Relaxed structures from a DFT study of these cases:
- the reaction Sn* + Hacnac(g) → Sn(acnac)* + H* (on O) (acnac = 4-iminopent-2-en-2-olate) at a top Sn atom (originally bonded to 5 O) on bare rutile SnO2(110)
- a top Sn atom (originally bonded to 5 O) carrying 1 acnac (the surface has 1 H on its O atoms; acnac = 4-iminopent-2-en-2-olate) on bare rutile SnO2(110)

They can include metastable forms and reference structures, such as a clean host or a free molecule. Learned potentials proposed many of the starting structures, and made any amorphous part.

A slab (C5H9NO97Sn48), relaxed in r2SCAN+rVV10 with the first 72 atoms held:
160
Lattice="11.7086 0 0 4.0184 10.9974 0 0 0 32.5" pbc="T T F"
O 7.163 0.916 6
O 9.784 2.749 6
O 12.405 4.582 6
O 3.318 6.415 6
O 5.939 8.248 6
O 8.56 10.081 6
Sn 5.852 0 7.164
Sn 8.473 1.833 7.164
Sn 11.095 3.666 7.164
Sn 13.716 5.498 7.164
Sn 4.628 7.331 7.164
Sn 7.25 9.164 7.164
O 9.682 0.104 7.285
O 4.644 1.728 7.286
O 12.303 1.937 7.285
O 7.265 3.561 7.286
O 3.216 3.77 7.285
O 9.886 5.394 7.286
O 5.837 5.603 7.285
O 12.507 7.226 7.286
O 8.458 7.436 7.285
O 3.42 9.059 7.286
O 11.079 9.269 7.285
O 6.041 10.892 7.286
Sn 11.706 0 7.57
Sn 2.619 1.833 7.57
Sn 5.24 3.666 7.57
Sn 7.861 5.498 7.57
Sn 10.482 7.331 7.57
Sn 13.104 9.164 7.57
O 7.163 0.916 8.616
O 9.784 2.749 8.616
O 12.405 4.582 8.616
O 3.318 6.415 8.616
O 5.939 8.248 8.616
O 8.56 10.08 8.616
O 11.706 0 9.556
O 2.619 1.833 9.556
O 5.24 3.666 9.556
O 7.861 5.499 9.556
O 10.482 7.332 9.556
O 13.103 9.165 9.556
Sn 7.163 0.916 10.634
Sn 9.784 2.749 10.634
Sn 12.405 4.582 10.634
Sn 3.317 6.415 10.634
Sn 5.939 8.248 10.634
Sn 8.56 10.081 10.634
O 9.226 0.756 10.745
O 5.099 1.077 10.744
O 11.847 2.589 10.745
O 7.72 2.91 10.744
O 2.76 4.421 10.745
O 10.341 4.743 10.744
O 5.381 6.254 10.745
O 12.962 6.576 10.744
O 8.002 8.087 10.745
O 3.875 8.409 10.744
O 10.623 9.92 10.745
O 6.496 10.242 10.744
Sn 1.308 0.916 10.898
Sn 3.929 2.749 10.898
Sn 6.551 4.582 10.898
Sn 9.172 6.415 10.898
Sn 11.793 8.248 10.898
Sn 14.414 10.081 10.898
O 11.706 0 12.166
O 2.619 1.833 12.166
O 5.24 3.666 12.166
O 7.861 5.498 12.166
O 10.482 7.331 12.166
O 13.104 9.164 12.166
O 7.177 0.935 12.719
O 9.811 2.753 12.749
O 12.39 4.557 12.744
O 3.308 6.392 12.717
O 5.936 8.255 12.716
O 8.554 10.085 12.713
Sn 5.86 0.002 13.961
Sn 8.495 1.849 14.023
Sn 13.696 5.486 14.007
Sn 4.622 7.327 13.968
Sn 7.25 9.162 13.984
O 9.642 0.152 14.142
O 4.681 1.672 14.143
O 7.304 3.514 14.134
Sn 11.092 3.662 14.097
O 5.799 5.663 14.125
O 12.542 7.176 14.137
O 8.416 7.497 14.131
O 3.454 8.995 14.109
O 11.039 9.327 14.127
O 6.085 10.837 14.149
Sn 2.625 1.828 14.245
O 12.281 1.978 14.191
Sn 5.249 3.669 14.222
O 3.181 3.812 14.172
O 9.919 5.346 14.162
Sn 10.483 7.332 14.246
Sn 13.101 9.161 14.243
Sn 15.718 10.987 14.224
Sn 7.863 5.501 14.251
O 7.137 0.911 15.309
O 3.33 6.426 15.311
O 5.933 8.255 15.328
O 8.56 10.086 15.319
O 9.759 2.733 15.407
O 12.426 4.611 15.38
O 5.28 3.672 16.234
O 4.021 10.883 16.23
O 2.691 1.761 16.306
O 7.822 5.55 16.269
O 10.452 7.392 16.261
O 13.103 9.15 16.263
Sn 7.148 0.924 17.281
O 11.866 2.594 17.315
Sn 3.329 6.413 17.287
Sn 5.934 8.255 17.309
Sn 8.564 10.066 17.296
Sn 12.409 4.576 17.433
O 10.372 4.714 17.442
Sn 9.815 2.746 17.487
O 7.713 2.84 17.542
O 2.778 4.463 17.502
O 9.15 0.763 17.553
Sn 1.237 0.89 17.57
O 5.099 1.02 17.638
Sn 3.985 2.794 17.603
O 5.351 6.309 17.606
O 13.04 6.545 17.565
O 7.95 8.146 17.628
O 3.92 8.354 17.631
O 10.576 9.987 17.606
O 6.537 10.217 17.63
Sn 6.575 4.58 17.706
Sn 9.188 6.393 17.694
Sn 11.796 8.241 17.688
Sn 14.382 10.068 17.712
O 11.691 0.041 18.843
O 2.567 1.889 18.899
O 5.231 3.661 18.869
O 7.886 5.475 18.893
O 10.49 7.328 18.871
O 13.09 9.146 18.899
H 2.111 2.51 19.49
O 12.389 4.262 19.478
N 9.795 2.646 19.622
H 9.229 1.826 19.819
H 12.928 6.75 20.168
C 11.729 4.993 20.345
C 9.676 3.538 20.59
C 10.463 4.692 20.799
C 12.484 6.13 20.949
H 7.703 3.854 21.229
C 8.582 3.308 21.591
H 10.079 5.364 21.555
H 13.305 5.725 21.55
H 11.854 6.759 21.573
H 8.317 2.253 21.661
H 8.836 3.686 22.58

A slab (C5H9NO97Sn48), relaxed in r2SCAN+rVV10 with the first 72 atoms held:
160
Lattice="11.7086 0 0 4.0184 10.9974 0 0 0 32.5" pbc="T T F"
O 7.163 0.916 6
O 9.784 2.749 6
O 12.405 4.582 6
O 3.318 6.415 6
O 5.939 8.248 6
O 8.56 10.081 6
Sn 5.852 0 7.164
Sn 8.473 1.833 7.164
Sn 11.095 3.666 7.164
Sn 13.716 5.498 7.164
Sn 4.628 7.331 7.164
Sn 7.25 9.164 7.164
O 9.682 0.104 7.285
O 4.644 1.728 7.286
O 12.303 1.937 7.285
O 7.265 3.561 7.286
O 3.216 3.77 7.285
O 9.886 5.394 7.286
O 5.837 5.603 7.285
O 12.507 7.226 7.286
O 8.458 7.436 7.285
O 3.42 9.059 7.286
O 11.079 9.269 7.285
O 6.041 10.892 7.286
Sn 11.706 0 7.57
Sn 2.619 1.833 7.57
Sn 5.24 3.666 7.57
Sn 7.861 5.498 7.57
Sn 10.482 7.331 7.57
Sn 13.104 9.164 7.57
O 7.163 0.916 8.616
O 9.784 2.749 8.616
O 12.405 4.582 8.616
O 3.318 6.415 8.616
O 5.939 8.248 8.616
O 8.56 10.08 8.616
O 11.706 0 9.556
O 2.619 1.833 9.556
O 5.24 3.666 9.556
O 7.861 5.499 9.556
O 10.482 7.332 9.556
O 13.103 9.165 9.556
Sn 7.163 0.916 10.634
Sn 9.784 2.749 10.634
Sn 12.405 4.582 10.634
Sn 3.317 6.415 10.634
Sn 5.939 8.248 10.634
Sn 8.56 10.081 10.634
O 9.226 0.756 10.745
O 5.099 1.077 10.744
O 11.847 2.589 10.745
O 7.72 2.91 10.744
O 2.76 4.421 10.745
O 10.341 4.743 10.744
O 5.381 6.254 10.745
O 12.962 6.576 10.744
O 8.002 8.087 10.745
O 3.875 8.409 10.744
O 10.623 9.92 10.745
O 6.496 10.242 10.744
Sn 1.308 0.916 10.898
Sn 3.929 2.749 10.898
Sn 6.551 4.582 10.898
Sn 9.172 6.415 10.898
Sn 11.793 8.248 10.898
Sn 14.414 10.081 10.898
O 11.706 0 12.166
O 2.619 1.833 12.166
O 5.24 3.666 12.166
O 7.861 5.498 12.166
O 10.482 7.331 12.166
O 13.104 9.164 12.166
O 7.156 0.921 12.713
O 9.798 2.768 12.719
O 12.433 4.586 12.749
O 3.302 6.39 12.744
O 5.93 8.225 12.717
O 8.557 10.088 12.716
Sn 8.482 1.835 13.961
Sn 11.116 3.682 14.023
Sn 4.609 7.318 14.007
Sn 7.243 9.16 13.969
Sn 9.871 10.995 13.984
O 9.642 0.163 14.127
O 4.687 1.673 14.149
O 12.263 1.985 14.142
O 7.302 3.505 14.143
O 9.925 5.347 14.134
Sn 13.714 5.495 14.098
O 8.42 7.496 14.125
O 3.455 9.009 14.137
O 11.037 9.33 14.13
O 6.075 10.828 14.109
Sn 2.612 1.822 14.224
Sn 5.246 3.661 14.245
O 3.193 3.811 14.191
Sn 7.87 5.503 14.222
O 5.802 5.645 14.172
O 12.54 7.179 14.162
Sn 13.104 9.165 14.246
Sn 15.723 10.994 14.243
Sn 10.484 7.334 14.251
O 7.163 0.922 15.319
O 9.758 2.744 15.309
O 5.952 8.258 15.311
O 8.554 10.088 15.328
O 12.381 4.566 15.407
O 3.339 6.444 15.381
O 2.623 1.719 16.23
O 7.9 5.506 16.234
O 5.312 3.594 16.306
O 10.443 7.384 16.269
O 13.073 9.225 16.261
O 4.016 10.984 16.263
Sn 7.166 0.902 17.295
Sn 9.769 2.757 17.281
O 2.779 4.428 17.316
Sn 5.95 8.246 17.288
Sn 8.555 10.088 17.309
Sn 3.321 6.41 17.433
O 12.992 6.547 17.441
Sn 12.436 4.579 17.487
O 10.334 4.673 17.541
O 5.398 6.296 17.504
O 9.179 0.823 17.606
O 5.139 1.053 17.63
O 11.771 2.596 17.555
Sn 3.858 2.723 17.57
O 7.72 2.854 17.637
Sn 6.606 4.627 17.603
O 7.972 8.142 17.607
O 3.953 8.378 17.565
O 10.571 9.98 17.628
O 6.541 10.188 17.631
Sn 1.276 0.903 17.712
Sn 9.196 6.413 17.706
Sn 11.809 8.226 17.694
Sn 14.417 10.074 17.688
O 2.604 1.874 18.843
O 5.189 3.721 18.899
O 7.853 5.493 18.869
O 10.507 7.308 18.893
O 13.111 9.161 18.871
O 15.711 10.979 18.899
H 4.734 4.34 19.492
O 3.298 6.098 19.479
N 12.415 4.48 19.622
H 11.85 3.658 19.818
H 3.847 8.579 20.167
C 2.636 6.829 20.344
C 12.294 5.371 20.59
C 13.08 6.527 20.798
C 3.389 7.969 20.948
H 10.328 5.699 21.24
C 11.202 5.14 21.593
H 12.694 7.198 21.553
H 4.199 7.565 21.565
H 14.462 8.605 21.557
H 10.927 4.087 21.652
H 11.464 5.505 22.584

A slab (C5H9NO97Sn48), relaxed in r2SCAN+rVV10 with the first 72 atoms held:
160
Lattice="11.7086 0 0 4.0184 10.9974 0 0 0 32.5" pbc="T T F"
O 7.163 0.916 6
O 9.784 2.749 6
O 12.405 4.582 6
O 3.318 6.415 6
O 5.939 8.248 6
O 8.56 10.081 6
Sn 5.852 0 7.164
Sn 8.473 1.833 7.164
Sn 11.095 3.666 7.164
Sn 13.716 5.498 7.164
Sn 4.628 7.331 7.164
Sn 7.25 9.164 7.164
O 9.682 0.104 7.285
O 4.644 1.728 7.286
O 12.303 1.937 7.285
O 7.265 3.561 7.286
O 3.216 3.77 7.285
O 9.886 5.394 7.286
O 5.837 5.603 7.285
O 12.507 7.226 7.286
O 8.458 7.436 7.285
O 3.42 9.059 7.286
O 11.079 9.269 7.285
O 6.041 10.892 7.286
Sn 11.706 0 7.57
Sn 2.619 1.833 7.57
Sn 5.24 3.666 7.57
Sn 7.861 5.498 7.57
Sn 10.482 7.331 7.57
Sn 13.104 9.164 7.57
O 7.163 0.916 8.616
O 9.784 2.749 8.616
O 12.405 4.582 8.616
O 3.318 6.415 8.616
O 5.939 8.248 8.616
O 8.56 10.08 8.616
O 11.706 0 9.556
O 2.619 1.833 9.556
O 5.24 3.666 9.556
O 7.861 5.499 9.556
O 10.482 7.332 9.556
O 13.103 9.165 9.556
Sn 7.163 0.916 10.634
Sn 9.784 2.749 10.634
Sn 12.405 4.582 10.634
Sn 3.317 6.415 10.634
Sn 5.939 8.248 10.634
Sn 8.56 10.081 10.634
O 9.226 0.756 10.745
O 5.099 1.077 10.744
O 11.847 2.589 10.745
O 7.72 2.91 10.744
O 2.76 4.421 10.745
O 10.341 4.743 10.744
O 5.381 6.254 10.745
O 12.962 6.576 10.744
O 8.002 8.087 10.745
O 3.875 8.409 10.744
O 10.623 9.92 10.745
O 6.496 10.242 10.744
Sn 1.308 0.916 10.898
Sn 3.929 2.749 10.898
Sn 6.551 4.582 10.898
Sn 9.172 6.415 10.898
Sn 11.793 8.248 10.898
Sn 14.414 10.081 10.898
O 11.706 0 12.166
O 2.619 1.833 12.166
O 5.24 3.666 12.166
O 7.861 5.498 12.166
O 10.482 7.331 12.166
O 13.104 9.164 12.166
O 7.172 0.935 12.719
O 9.813 2.757 12.747
O 12.39 4.559 12.749
O 3.302 6.39 12.717
O 5.937 8.258 12.713
O 8.554 10.089 12.715
Sn 5.86 0.005 13.967
Sn 8.492 1.847 14.013
Sn 13.691 5.483 14.019
Sn 4.622 7.326 13.96
Sn 7.25 9.164 13.984
O 9.64 0.152 14.135
O 4.68 1.674 14.148
O 7.303 3.513 14.135
Sn 11.096 3.666 14.102
O 5.799 5.663 14.119
O 12.541 7.177 14.145
O 8.415 7.498 14.127
O 3.454 8.994 14.111
O 11.04 9.329 14.126
Sn 2.624 1.83 14.245
O 12.28 1.978 14.191
Sn 5.248 3.671 14.221
O 3.181 3.812 14.173
O 9.92 5.349 14.164
Sn 7.863 5.501 14.248
Sn 10.482 7.335 14.245
Sn 13.101 9.162 14.246
O 6.085 10.839 14.154
Sn 15.716 10.987 14.223
O 7.138 0.916 15.317
O 3.339 6.418 15.302
O 5.934 8.252 15.323
O 8.562 10.085 15.321
O 9.755 2.73 15.391
O 12.429 4.6 15.403
O 5.276 3.681 16.235
O 4.015 10.891 16.228
O 2.686 1.774 16.308
O 7.817 5.552 16.264
O 10.444 7.404 16.26
O 13.101 9.162 16.265
Sn 7.154 0.919 17.295
O 11.852 2.59 17.342
Sn 3.328 6.42 17.273
Sn 5.936 8.259 17.304
Sn 8.568 10.068 17.296
O 10.349 4.707 17.418
O 9.16 0.763 17.533
Sn 9.795 2.729 17.454
Sn 12.379 4.576 17.479
O 13.043 6.554 17.524
Sn 1.236 0.887 17.565
O 5.102 1.024 17.633
Sn 3.985 2.797 17.601
O 7.715 2.84 17.57
O 2.776 4.472 17.555
O 5.349 6.314 17.606
O 7.952 8.149 17.633
O 3.921 8.357 17.619
O 10.578 9.985 17.62
O 6.54 10.219 17.613
Sn 6.571 4.59 17.701
Sn 9.19 6.399 17.687
Sn 11.803 8.237 17.686
Sn 14.384 10.07 17.726
O 0.008 0.017 18.845
O 2.58 1.863 18.897
O 5.233 3.662 18.869
O 7.883 5.488 18.884
O 10.51 7.304 18.87
O 13.094 9.136 18.904
H 2.124 2.437 19.531
O 10.082 2.795 19.485
N 12.544 4.546 19.626
H 13.471 4.943 19.759
H 7.595 3.082 20.241
C 9.653 3.626 20.373
C 11.735 5.049 20.574
C 10.412 4.689 20.851
H 12.341 7.05 20.866
C 8.337 3.315 21.006
C 12.339 6.115 21.439
H 8.461 2.421 21.626
H 7.968 4.133 21.621
H 9.937 5.278 21.623
H 13.375 5.874 21.689
H 11.779 6.274 22.357

A slab (C5H9NO97Sn48), relaxed in r2SCAN+rVV10 with the first 72 atoms held:
160
Lattice="11.7086 0 0 4.0184 10.9974 0 0 0 32.5" pbc="T T F"
O 7.163 0.916 6
O 9.784 2.749 6
O 12.405 4.582 6
O 3.318 6.415 6
O 5.939 8.248 6
O 8.56 10.081 6
Sn 5.852 0 7.164
Sn 8.473 1.833 7.164
Sn 11.095 3.666 7.164
Sn 13.716 5.498 7.164
Sn 4.628 7.331 7.164
Sn 7.25 9.164 7.164
O 9.682 0.104 7.285
O 4.644 1.728 7.286
O 12.303 1.937 7.285
O 7.265 3.561 7.286
O 3.216 3.77 7.285
O 9.886 5.394 7.286
O 5.837 5.603 7.285
O 12.507 7.226 7.286
O 8.458 7.436 7.285
O 3.42 9.059 7.286
O 11.079 9.269 7.285
O 6.041 10.892 7.286
Sn 11.706 0 7.57
Sn 2.619 1.833 7.57
Sn 5.24 3.666 7.57
Sn 7.861 5.498 7.57
Sn 10.482 7.331 7.57
Sn 13.104 9.164 7.57
O 7.163 0.916 8.616
O 9.784 2.749 8.616
O 12.405 4.582 8.616
O 3.318 6.415 8.616
O 5.939 8.248 8.616
O 8.56 10.08 8.616
O 11.706 0 9.556
O 2.619 1.833 9.556
O 5.24 3.666 9.556
O 7.861 5.499 9.556
O 10.482 7.332 9.556
O 13.103 9.165 9.556
Sn 7.163 0.916 10.634
Sn 9.784 2.749 10.634
Sn 12.405 4.582 10.634
Sn 3.317 6.415 10.634
Sn 5.939 8.248 10.634
Sn 8.56 10.081 10.634
O 9.226 0.756 10.745
O 5.099 1.077 10.744
O 11.847 2.589 10.745
O 7.72 2.91 10.744
O 2.76 4.421 10.745
O 10.341 4.743 10.744
O 5.381 6.254 10.745
O 12.962 6.576 10.744
O 8.002 8.087 10.745
O 3.875 8.409 10.744
O 10.623 9.92 10.745
O 6.496 10.242 10.744
Sn 1.308 0.916 10.898
Sn 3.929 2.749 10.898
Sn 6.551 4.582 10.898
Sn 9.172 6.415 10.898
Sn 11.793 8.248 10.898
Sn 14.414 10.081 10.898
O 11.706 0 12.166
O 2.619 1.833 12.166
O 5.24 3.666 12.166
O 7.861 5.498 12.166
O 10.482 7.331 12.166
O 13.104 9.164 12.166
O 7.157 0.924 12.715
O 9.794 2.768 12.719
O 12.434 4.59 12.747
O 3.302 6.392 12.749
O 5.923 8.223 12.717
O 8.558 10.091 12.713
Sn 5.853 -0.001 13.983
Sn 8.481 1.838 13.967
Sn 11.114 3.68 14.013
Sn 4.604 7.316 14.019
Sn 7.243 9.159 13.96
O 9.643 0.165 14.126
O 12.262 1.985 14.134
O 7.301 3.507 14.147
O 9.924 5.346 14.134
Sn 2.008 5.499 14.102
O 8.42 7.496 14.119
O 3.453 9.01 14.144
O 11.037 9.331 14.126
O 6.075 10.827 14.11
O 4.687 1.675 14.153
Sn 2.611 1.823 14.223
Sn 5.244 3.663 14.245
O 3.192 3.811 14.191
Sn 7.869 5.504 14.221
O 5.802 5.645 14.173
O 12.541 7.182 14.164
Sn 10.484 7.334 14.248
Sn 13.103 9.168 14.245
Sn 15.723 10.996 14.246
O 7.165 0.921 15.321
O 9.759 2.749 15.317
O 5.96 8.251 15.303
O 8.555 10.086 15.323
O 12.376 4.564 15.391
O 3.342 6.433 15.404
O 2.617 1.726 16.228
O 7.898 5.514 16.235
O 5.306 3.607 16.308
O 10.438 7.385 16.264
O 13.065 9.238 16.26
O 15.723 10.995 16.265
Sn 7.17 0.904 17.296
Sn 9.776 2.752 17.295
O 2.764 4.423 17.342
Sn 5.949 8.253 17.273
Sn 8.556 10.092 17.304
O 12.97 6.54 17.418
O 11.781 2.597 17.533
Sn 12.416 4.562 17.454
Sn 3.292 6.409 17.478
O 3.955 8.388 17.524
O 9.181 0.821 17.618
O 5.143 1.055 17.613
Sn 3.857 2.72 17.566
O 7.724 2.858 17.633
Sn 6.606 4.63 17.601
O 10.335 4.674 17.57
O 5.397 6.305 17.554
O 7.971 8.147 17.606
O 10.573 9.983 17.632
O 6.541 10.191 17.619
Sn 1.278 0.906 17.727
Sn 9.192 6.423 17.702
Sn 11.811 8.232 17.686
Sn 14.424 10.071 17.685
O 2.629 1.85 18.845
O 5.201 3.696 18.897
O 7.854 5.495 18.87
O 10.504 7.322 18.883
O 13.13 9.14 18.87
O 15.714 10.971 18.904
H 4.746 4.269 19.532
O 12.697 4.632 19.487
N 3.458 6.376 19.626
H 4.387 6.769 19.759
H 10.228 4.86 20.248
C 12.269 5.472 20.367
C 2.648 6.887 20.569
C 13.031 6.535 20.842
H 3.282 8.883 20.85
C 10.95 5.173 21.003
C 3.255 7.954 21.431
H 10.552 6.027 21.544
H 12.555 7.132 21.607
H 11.087 4.336 21.695
H 4.283 7.698 21.7
H 14.394 8.132 22.34
